Relaxed structures: Fm-3m Cu(100) on P-43m Cu3VSe4(100)

10 cells of Cu(100) on 2 of Cu3VSe4(100), with [021] along [011]; the film is strained by −1.7% and −1.7% in the plane and +2.2% along its normal. The learned potential PET-MAD placed the film on the substrate, for up to three pairs of terminations. DFT then relaxed up to 6 Å on each side of the interface, with the rest of the substrate held and the rest of the film rigid, and the same atoms of each slab alone.

The interface (Cu94Se32V8), relaxed in r2SCAN+rVV10:
134
Lattice="5.5464 5.5464 0 -5.5464 5.5464 0 0 0 48" pbc="T T F"
Cu 2.764 2.769 7.307
Se -1.466 4.08 8.4
Se 1.457 7.002 8.397
Se 1.376 1.379 8.454
Se -1.387 9.703 8.454
Cu -0.022 2.81 9.791
V 2.768 2.768 9.849
Cu -2.738 5.523 9.788
Cu 2.727 5.563 9.789
Cu 0.015 8.27 9.789
V 2.77 8.315 9.763
Se 4.125 6.958 11.144
Se 1.412 9.669 11.143
Se 1.412 4.126 11.166
Se -1.422 6.956 11.165
Cu -2.773 2.773 12.572
Cu 2.773 2.773 12.572
Se 1.415 1.415 13.987
Se -1.415 4.131 13.987
Se 4.131 4.131 13.987
Se 1.415 6.962 13.987
V -2.773 2.773 15.345
Cu 0 2.773 15.345
V 2.773 2.773 15.345
Cu -2.773 5.546 15.345
Cu 2.773 5.546 15.345
Cu 0 8.32 15.345
Se -1.415 1.415 16.703
Se -4.131 4.131 16.703
Se 1.415 4.131 16.703
Se -1.415 6.962 16.703
Cu -2.773 2.773 18.118
Cu 2.773 2.773 18.118
Se 1.415 1.415 19.533
Se -1.415 4.131 19.533
Se 4.131 4.131 19.533
Se 1.415 6.962 19.533
V -2.773 2.773 20.891
Cu 0 2.773 20.891
V 2.773 2.773 20.891
Cu -2.773 5.546 20.891
Cu 2.773 5.546 20.891
Cu 0 8.32 20.891
Se -1.415 1.415 22.249
Se -4.131 4.131 22.249
Se 1.415 4.131 22.249
Se -1.415 6.962 22.249
Cu -2.76 2.784 23.635
Cu -2.782 8.308 23.634
Se -1.378 4.133 25.027
Se 1.413 6.962 24.99
Se -1.388 9.682 24.991
Se -4.128 6.952 25.06
Cu 2.762 5.539 26.284
Cu 0.014 8.309 26.318
V -2.772 2.776 26.387
Cu 0.004 2.768 26.422
Cu -2.747 5.527 26.389
V -2.75 8.334 26.364
Se 4.1 6.907 27.735
Se 1.385 9.676 27.741
Se 1.488 4.155 27.769
Se -1.39 7.008 27.766
Cu -1.159 4.337 28.198
Cu -2.904 3.695 29.93
Cu -0.685 2.576 29.963
Cu 2.649 3.682 29.966
Cu 0.438 4.8 30.027
Cu -1.794 5.914 30.017
Cu 3.752 5.907 29.993
Cu -0.676 8.114 29.992
Cu 0.42 10.336 29.975
Cu -4.025 7.004 30.071
Cu 1.531 7.008 30.076
Cu -0.14 0.903 31.799
Cu 0.973 3.124 31.815
Cu -1.251 4.231 31.769
Cu -3.457 5.343 31.813
Cu 2.107 5.336 31.812
Cu -0.124 6.454 31.829
Cu -2.346 7.574 31.807
Cu 3.195 7.577 31.808
Cu 0.979 8.686 31.796
Cu -1.238 9.78 31.76
Cu -0.687 2.572 33.649
Cu 0.427 4.789 33.649
Cu -1.795 5.902 33.65
Cu -2.905 3.679 33.652
Cu 2.65 3.676 33.656
Cu 3.753 5.897 33.651
Cu -4.015 7.01 33.669
Cu 1.538 7.011 33.671
Cu -0.68 8.125 33.653
Cu 0.422 10.339 33.651
Cu -0.129 0.908 35.504
Cu 0.98 3.127 35.504
Cu -1.238 4.236 35.504
Cu -3.457 5.345 35.504
Cu 2.09 5.345 35.504
Cu -0.129 6.454 35.504
Cu -2.348 7.564 35.504
Cu 3.199 7.564 35.504
Cu 0.98 8.673 35.504
Cu -1.238 9.782 35.504
Cu -0.684 2.572 37.299
Cu -2.902 3.682 37.299
Cu 2.644 3.682 37.299
Cu 0.426 4.791 37.299
Cu -1.793 5.9 37.299
Cu 3.754 5.9 37.299
Cu -4.012 7.01 37.299
Cu 1.535 7.01 37.299
Cu -0.684 8.119 37.299
Cu 0.426 10.338 37.299
Cu -0.131 0.906 39.112
Cu 0.978 3.125 39.112
Cu -1.24 4.234 39.112
Cu -3.459 5.343 39.112
Cu 2.088 5.343 39.112
Cu -0.131 6.453 39.112
Cu -2.35 7.562 39.112
Cu 3.197 7.562 39.112
Cu 0.978 8.671 39.112
Cu -1.24 9.78 39.112
Cu -0.685 2.569 40.872
Cu -2.904 3.678 40.872
Cu 2.643 3.678 40.872
Cu 0.424 4.788 40.872
Cu -1.794 5.897 40.872
Cu 3.752 5.897 40.872
Cu -4.013 7.006 40.872
Cu 1.534 7.006 40.872
Cu -0.685 8.116 40.872
Cu 0.424 10.334 40.872

The strained slab of Fm-3m Cu(100) alone (Cu70), relaxed in r2SCAN+rVV10:
70
Lattice="5.5464 5.5464 0 -5.5464 5.5464 0 0 0 24" pbc="T T F"
Cu -0.672 2.561 6.547
Cu -2.891 3.67 6.547
Cu 2.656 3.67 6.547
Cu 0.438 4.78 6.547
Cu -1.781 5.889 6.547
Cu 3.765 5.889 6.547
Cu -4 6.998 6.547
Cu 1.547 6.998 6.547
Cu -0.671 8.107 6.547
Cu 0.437 10.326 6.547
Cu -0.118 0.897 8.313
Cu 0.992 3.116 8.314
Cu -1.227 4.225 8.313
Cu -3.445 5.334 8.314
Cu 2.102 5.334 8.314
Cu -0.117 6.444 8.314
Cu -2.336 7.553 8.314
Cu 3.211 7.553 8.314
Cu 0.992 8.662 8.314
Cu -1.226 9.771 8.313
Cu -0.672 2.561 10.161
Cu -2.89 3.671 10.162
Cu 2.656 3.671 10.162
Cu 0.438 4.78 10.161
Cu -1.781 5.889 10.161
Cu 3.766 5.889 10.161
Cu -4 6.998 10.161
Cu 1.547 6.998 10.162
Cu -0.672 8.108 10.161
Cu 0.437 10.326 10.161
Cu -0.117 0.898 12.002
Cu 0.993 3.116 12.002
Cu -1.226 4.225 12.002
Cu -3.445 5.335 12.002
Cu 2.102 5.335 12.002
Cu -0.117 6.444 12.002
Cu -2.335 7.553 12.002
Cu 3.211 7.553 12.002
Cu 0.993 8.663 12.002
Cu -1.226 9.772 12.002
Cu -0.671 2.562 13.797
Cu -2.89 3.671 13.797
Cu 2.656 3.671 13.797
Cu 0.438 4.78 13.797
Cu -1.781 5.89 13.797
Cu 3.766 5.89 13.797
Cu -3.999 6.999 13.797
Cu 1.547 6.999 13.797
Cu -0.671 8.108 13.797
Cu 0.438 10.327 13.797
Cu -0.119 0.896 15.61
Cu 0.991 3.114 15.61
Cu -1.228 4.223 15.61
Cu -3.447 5.333 15.61
Cu 2.1 5.333 15.61
Cu -0.119 6.442 15.61
Cu -2.337 7.551 15.61
Cu 3.209 7.551 15.61
Cu 0.991 8.661 15.61
Cu -1.228 9.77 15.61
Cu -0.673 2.559 17.37
Cu -2.891 3.668 17.37
Cu 2.655 3.668 17.37
Cu 0.437 4.777 17.37
Cu -1.782 5.886 17.37
Cu 3.764 5.886 17.37
Cu -4.001 6.996 17.37
Cu 1.546 6.996 17.37
Cu -0.673 8.105 17.37
Cu 0.437 10.324 17.37
